Relaxed surfaces of AlPt8NiPd4 (Amm2)

Miller indices refer to the conventional cell with roughly a = 3.9 Å, b = 3.9 Å, c = 27.2 Å. A slab's termination, or an adsorbate's site, needn't be the most stable one. Unless it was free, the lattice is the bulk crystal's, which may come from another functional.

A (117) slab (6 Al, 6 Ni, 24 Pd and 48 Pt atoms, net moment 17.9 μB), relaxed in r2SCAN with the first 28 atoms held:
84
Lattice="5.5137 0 0 1.3313 16.6862 0 0 0 25.6206" pbc="T T F"
Pt 2.722 12.736 11.638
Pt 5.478 12.746 11.632
Pt 1.393 0.747 11.669
Pt 4.139 0.759 11.674
Pd 2.75 3.103 11.707
Ni 5.53 3.14 11.652
Pt 1.358 5.448 11.742
Pt 4.111 5.463 11.737
Pd 2.724 7.886 11.711
Pt 5.483 7.879 11.713
Pd 1.345 10.283 11.694
Pd 4.102 10.322 11.666
Pt 1.34 15.09 11.655
Al 4.096 15.071 11.67
Pt 2.76 0.003 13.901
Pt 4.144 2.346 13.915
Pt 1.377 2.357 13.92
Ni 2.768 4.738 13.898
Pd 1.34 11.921 13.912
Pd 4.096 11.881 13.941
Pt 2.715 14.345 13.878
Pt 5.473 14.335 13.884
Al 1.333 16.67 13.916
Pd 5.501 4.701 13.953
Pt 4.109 7.046 13.988
Pt 1.348 7.061 13.983
Pt 2.721 9.477 13.959
Pd 5.475 9.485 13.957
Pt 1.365 11.901 7.111
Pd 2.755 4.659 7.187
Pd 1.357 7.107 7.176
Pd 4.123 7.126 7.165
Pt 2.74 9.554 7.174
Pt 5.46 9.592 7.166
Pt 2.693 14.233 7.213
Pt 5.5 14.212 7.206
Pd 4.097 16.613 7.185
Pt 1.386 2.26 7.254
Pt 4.139 2.254 7.25
Pt 5.514 4.661 7.257
Al 4.106 11.854 7.257
Ni 1.339 16.641 7.272
Ni 2.774 1.553 9.351
Pd 1.349 8.711 9.44
Pd 4.102 8.679 9.443
Pt 5.491 11.145 9.417
Pt 2.717 11.153 9.408
Al 1.339 13.457 9.357
Pt 4.096 13.506 9.436
Pt 5.476 15.848 9.445
Pt 2.722 15.861 9.441
Pd 5.518 1.529 9.483
Pt 1.373 3.883 9.52
Pt 4.128 3.873 9.524
Pt 2.736 6.285 9.456
Pd 5.493 6.303 9.464
Pt 5.509 1.563 16.134
Pt 1.385 3.913 16.139
Pt 4.108 3.916 16.139
Pt 2.711 15.913 16.12
Pt 5.461 15.919 16.126
Pd 2.729 6.277 16.166
Ni 5.487 6.311 16.192
Pt 1.342 8.632 16.214
Pt 4.104 8.65 16.205
Pd 2.716 11.091 16.156
Pt 5.473 11.082 16.192
Pd 1.323 13.478 16.202
Pd 4.094 13.519 16.163
Al 2.75 1.563 16.256
Al 5.498 3.168 18.309
Pt 1.378 0.866 18.404
Pt 4.109 0.857 18.401
Pt 2.748 3.17 18.444
Pt 1.323 5.527 18.366
Pt 4.139 5.532 18.367
Ni 2.722 7.903 18.369
Pt 1.364 10.232 18.423
Pt 4.066 10.226 18.441
Pt 2.727 12.622 18.416
Pd 1.332 15.123 18.416
Pd 5.475 7.872 18.465
Pd 5.465 12.635 18.496
Pd 4.072 15.081 18.451

A (115) slab (6 Al, 6 Ni, 24 Pd and 48 Pt atoms, net moment 17.2 μB), relaxed in r2SCAN with the first 32 atoms held:
84
Lattice="5.5137 0 0 1.3662 15.2297 0 0 0 28.6935" pbc="T T F"
Pd 1.33 12.408 11.703
Ni 4.11 12.474 11.71
Pt 2.724 10.101 12.062
Pt 5.471 10.103 12.074
Al 1.333 7.757 12.433
Pt 4.091 7.779 12.443
Pt 2.71 5.455 12.813
Pt 5.466 5.465 12.819
Pd 4.084 3.019 13.129
Pd 1.328 3.063 13.15
Pd 2.701 0.646 13.477
Pt 5.46 0.64 13.471
Pt 2.691 13.481 13.805
Pt 5.452 13.469 13.795
Ni 1.348 11.231 14.171
Pd 4.081 11.165 14.164
Pt 2.708 8.86 14.535
Pt 5.475 8.859 14.523
Pt 1.328 6.537 14.904
Al 4.084 6.514 14.894
Pt 2.704 4.222 15.28
Pt 5.461 4.212 15.274
Pd 1.322 1.777 15.589
Pd 4.079 1.82 15.611
Pt 4.064 14.627 15.932
Pd 6.818 14.633 15.937
Pt 2.69 12.226 16.255
Pt 5.442 12.238 16.266
Pd 1.319 9.922 16.625
Ni 4.099 9.988 16.632
Pt 2.713 7.616 16.983
Pt 5.459 7.617 16.996
Pt 2.661 12.38 7.268
Pt 5.524 12.382 7.27
Pt 4.093 10.124 7.503
Al 1.343 10.168 7.64
Pt 2.737 7.893 7.876
Pt 5.474 7.904 7.873
Pd 1.341 5.541 8.213
Pd 4.113 5.493 8.18
Pd 2.73 3.128 8.492
Pt 5.472 3.12 8.572
Pt 1.33 0.814 8.898
Pt 4.133 0.8 8.875
Ni 1.331 13.729 9.182
Pd 4.097 13.714 9.164
Pt 2.732 11.32 9.682
Pt 5.453 11.302 9.677
Al 4.094 8.955 9.907
Pt 1.34 8.97 10.013
Pt 2.722 6.672 10.366
Pt 5.472 6.664 10.373
Pd 1.35 4.252 10.658
Pd 4.094 4.299 10.684
Pt 2.719 1.889 11.019
Pd 5.472 1.894 11.055
Pt 2.708 14.689 11.306
Pt 5.463 14.708 11.311
Al 1.322 5.269 17.414
Pt 4.078 5.3 17.373
Pt 2.692 2.975 17.717
Pt 5.47 2.989 17.723
Pd 1.325 0.583 18.049
Pd 4.085 0.554 18.051
Pt 1.313 13.434 18.4
Pd 4.068 13.447 18.384
Pt 5.455 11.048 18.674
Pt 2.691 11.058 18.671
Pd 4.073 8.698 19.025
Ni 1.322 8.736 19.119
Pt 2.704 6.279 19.541
Pt 5.425 6.268 19.548
Al 4.081 3.986 19.76
Pt 1.32 4.038 19.903
Pt 5.45 1.743 20.174
Pt 2.732 1.772 20.188
Pd 2.7 14.604 20.541
Pd 5.436 14.622 20.549
Pt 4.06 12.216 20.809
Pd 1.304 12.236 20.882
Pt 2.685 9.899 21.124
Pt 5.435 9.897 21.133
Ni 4.063 7.728 21.287
Pd 1.306 7.624 21.385

A (001) slab (2 Al, 2 Ni, 8 Pd and 16 Pt atoms, net moment 5.8 μB), relaxed in r2SCAN with the first 12 atoms held:
28
Lattice="5.5137 0 0 -0.0116 5.5137 0 0 0 25.8918" pbc="T T F"
Pt 4.174 1.337 10.949
Pt 1.412 4.094 10.949
Pt 1.428 1.326 10.956
Pt 4.179 4.083 10.956
Pd 0.055 2.697 12.846
Pd 2.806 5.453 12.846
Ni 2.788 2.72 12.908
Ni 0.025 5.477 12.908
Pt 1.446 1.308 14.736
Pt 4.197 4.065 14.736
Pt 4.207 1.304 14.752
Pt 1.444 4.061 14.752
Pt 1.427 1.327 7.205
Pt 4.183 1.327 7.203
Pt 1.421 4.084 7.203
Pt 4.178 4.084 7.205
Al 2.804 2.704 8.989
Al 0.041 5.461 8.989
Pt 0.047 2.704 9.058
Pt 2.798 5.461 9.058
Pt 0.069 2.682 16.732
Pd 2.828 2.68 16.728
Pd 0.066 5.437 16.728
Pt 2.82 5.439 16.732
Pd 1.453 1.301 18.674
Pd 4.209 1.302 18.671
Pd 1.446 4.059 18.671
Pd 4.204 4.058 18.674

A (113) slab (4 Al, 4 Ni, 16 Pd and 32 Pt atoms, net moment 12.7 μB), relaxed in r2SCAN with the first 20 atoms held:
56
Lattice="5.5137 0 0 1.343 14.2173 0 0 0 24.4853" pbc="T T F"
Pt 1.348 6.675 10.59
Pt 4.109 6.66 10.591
Al 2.753 0.789 10.927
Pt 5.511 0.811 10.919
Pt 2.721 8.975 11.331
Pd 5.475 8.983 11.332
Pt 1.381 3.03 11.672
Pt 4.128 3.039 11.68
Pd 1.34 11.308 12.059
Pd 4.096 11.262 12.073
Ni 5.519 5.305 12.412
Pd 2.738 5.253 12.453
Pt 2.715 13.619 12.792
Pt 5.473 13.607 12.795
Pt 1.347 7.467 13.227
Pt 4.1 7.483 13.227
Pt 2.748 1.618 13.555
Al 5.504 1.596 13.563
Pd 2.713 9.79 13.968
Pt 5.472 9.782 13.967
Pd 2.743 3.741 7.3
Ni 5.493 3.835 7.433
Pt 2.673 12.143 7.672
Pt 5.497 12.134 7.668
Pt 1.355 5.928 7.96
Pt 4.113 5.936 7.963
Pt 2.745 0.089 8.239
Al 6.846 14.213 8.39
Pd 2.729 8.164 8.626
Pt 5.481 8.132 8.685
Pt 1.355 2.192 8.98
Pt 4.141 2.187 8.983
Pd 1.329 10.39 9.315
Pd 4.099 10.422 9.342
Ni 2.738 4.494 9.735
Pd 5.499 4.44 9.842
Pt 2.729 12.772 10.225
Pt 5.456 12.793 10.216
Pt 1.342 3.859 14.248
Pt 4.146 3.863 14.238
Pd 1.324 12.085 14.68
Pd 4.095 12.128 14.669
Ni 2.727 6.109 15.136
Pd 5.479 6.096 15.144
Pt 1.371 0.201 15.513
Pt 4.109 0.209 15.54
Pt 1.363 8.282 15.852
Pt 4.073 8.277 15.868
Al 2.735 2.395 16.077
Pt 5.502 2.336 16.179
Pt 2.724 10.487 16.564
Pd 5.475 10.471 16.618
Pt 1.409 4.505 16.818
Pt 4.056 4.495 16.81
Pd 4.081 12.718 17.245
Pd 1.342 12.772 17.229
